Relaxed structures: F-43m AlAs(110) on P42/mnm SnO2(100)

2 cells of AlAs(110) on 3 of SnO2(100), with [001] along [01-1]; the film is strained by +2.7% and −2.1% in the plane and −0.2% along its normal. The learned potential PET-MAD placed the film on the substrate, for up to three pairs of terminations. DFT then relaxed up to 6 Å on each side of the interface, with the rest of the substrate held and the rest of the film rigid, and the same atoms of each slab alone.

The interface (18 Al, 18 As, 48 O and 24 Sn atoms), relaxed in r2SCAN+rVV10:
108
Lattice="3.2048 4.7519 0 -6.4097 4.7519 0 0 0 50.4" pbc="T T F"
O -0.001 1.725 6.94
O -3.206 6.477 6.94
O -0.001 6.477 6.94
Sn -1.603 2.321 7.975
Sn -4.808 7.073 7.975
Sn -1.603 7.073 7.975
O -3.205 3.425 8.834
O 0 3.425 8.834
O -3.205 8.177 8.834
O -4.809 5.725 9.492
O -1.604 5.725 9.492
O 1.601 5.725 9.492
Sn -0.001 0.005 10.376
Sn -3.206 4.757 10.376
Sn -0.001 4.757 10.376
O -4.809 3.822 11.284
O -1.604 3.822 11.284
O 1.601 3.822 11.284
O 0 1.451 11.836
O -3.205 6.203 11.836
O 0 6.203 11.836
Sn -1.602 2.376 12.748
Sn 1.602 2.376 12.748
Sn -1.602 7.128 12.748
O -3.205 3.299 13.672
O 0 3.3 13.672
O -3.205 8.052 13.672
O -4.807 5.676 14.201
O -1.602 5.676 14.201
O 1.602 5.676 14.201
Sn 0 0 15.124
Sn -3.205 4.752 15.124
Sn 0 4.752 15.124
O -4.807 3.828 16.048
O -1.602 3.828 16.048
O 1.602 3.828 16.048
O 0 1.452 16.577
O -3.205 6.204 16.577
O 0 6.204 16.577
Sn -1.602 2.376 17.5
Sn 1.602 2.376 17.5
Sn -1.602 7.128 17.5
O -3.205 3.299 18.424
O 0 3.3 18.424
O -3.205 8.052 18.424
O -4.807 5.676 18.953
O -1.602 5.676 18.953
O 1.602 5.676 18.953
Sn 0 0 19.876
Sn -3.205 4.752 19.876
Sn 0 4.752 19.876
O -1.603 3.845 20.795
O 1.606 3.828 20.812
O -4.809 3.856 20.839
O -0.002 1.493 21.269
O -0.022 6.211 21.322
O -3.175 6.195 21.351
Sn -1.611 2.387 22.199
Sn -4.802 7.069 22.233
Sn -1.594 7.159 22.301
O 0.016 3.247 23.191
O -3.159 3.28 23.237
O -3.26 8.006 23.23
O 1.672 5.614 23.537
O -4.875 5.646 23.731
O -1.553 5.753 23.791
Sn 0.061 4.798 24.442
Sn -3.188 9.49 24.644
Sn -3.202 4.679 24.869
O -1.175 3.911 25.773
O -2.114 8.265 25.806
O 1.575 4.85 25.869
Al -2.45 7.172 27.145
As -4.839 6.728 27.193
As -1.233 4.848 27.429
Al 1.169 4.329 27.542
Al -2.201 3.341 29.221
As -1.432 8.088 29.232
As -1.309 1.026 29.34
Al -5.287 5.723 29.322
As -1.397 4.544 31.239
Al 1.048 4.545 31.283
Al -2.133 6.911 31.27
As -4.558 6.952 31.306
Al -2.143 3.352 33.272
Al -5.348 5.728 33.272
As 1.833 5.745 33.272
As -1.372 8.121 33.272
Al 1.062 4.54 35.272
As -1.372 4.557 35.272
As -4.577 6.933 35.272
Al -2.143 6.916 35.272
Al -2.143 3.352 37.272
Al -5.348 5.728 37.272
As 1.833 5.745 37.272
As -1.372 8.121 37.272
As -1.386 4.534 39.287
Al 1.056 4.526 39.25
As -4.591 6.91 39.287
Al -2.149 6.902 39.25
As 1.833 5.756 41.248
As -1.372 8.132 41.248
Al -2.14 3.368 41.358
Al -5.344 5.743 41.358
Al 0.803 4.192 42.788
Al -2.401 6.568 42.788
As -1.482 4.436 43.47
As -4.686 6.812 43.47

The strained slab of F-43m AlAs(110) alone (18 Al and 18 As atoms), relaxed in r2SCAN+rVV10:
36
Lattice="3.2048 4.7519 0 -6.4097 4.7519 0 0 0 30.24" pbc="T T F"
As -1.466 4.443 6.912
As -4.671 6.819 6.912
Al 0.826 4.205 7.595
Al -2.379 6.581 7.595
Al -2.128 3.381 9.033
Al -5.333 5.757 9.033
As -1.361 1.018 9.135
As -4.566 3.394 9.135
As -1.375 4.548 11.098
Al 1.069 4.54 11.139
As -4.58 6.924 11.098
Al -2.136 6.916 11.139
Al -2.133 3.364 13.118
Al -5.338 5.74 13.118
As 1.843 5.758 13.118
As -1.362 8.133 13.118
As -1.362 4.569 15.118
Al 1.071 4.552 15.118
As -4.567 6.946 15.118
Al -2.133 6.928 15.118
Al -2.133 3.364 17.118
Al -5.338 5.74 17.118
As 1.843 5.758 17.118
As -1.362 8.133 17.118
As -1.376 4.546 19.133
Al 1.066 4.538 19.096
As -4.581 6.922 19.133
Al -2.139 6.914 19.096
As -1.362 1.016 21.095
As -4.567 3.392 21.095
Al -2.13 3.38 21.204
Al -5.335 5.755 21.204
Al 0.813 4.204 22.634
Al -2.392 6.58 22.634
As -1.472 4.448 23.316
As -4.677 6.824 23.316
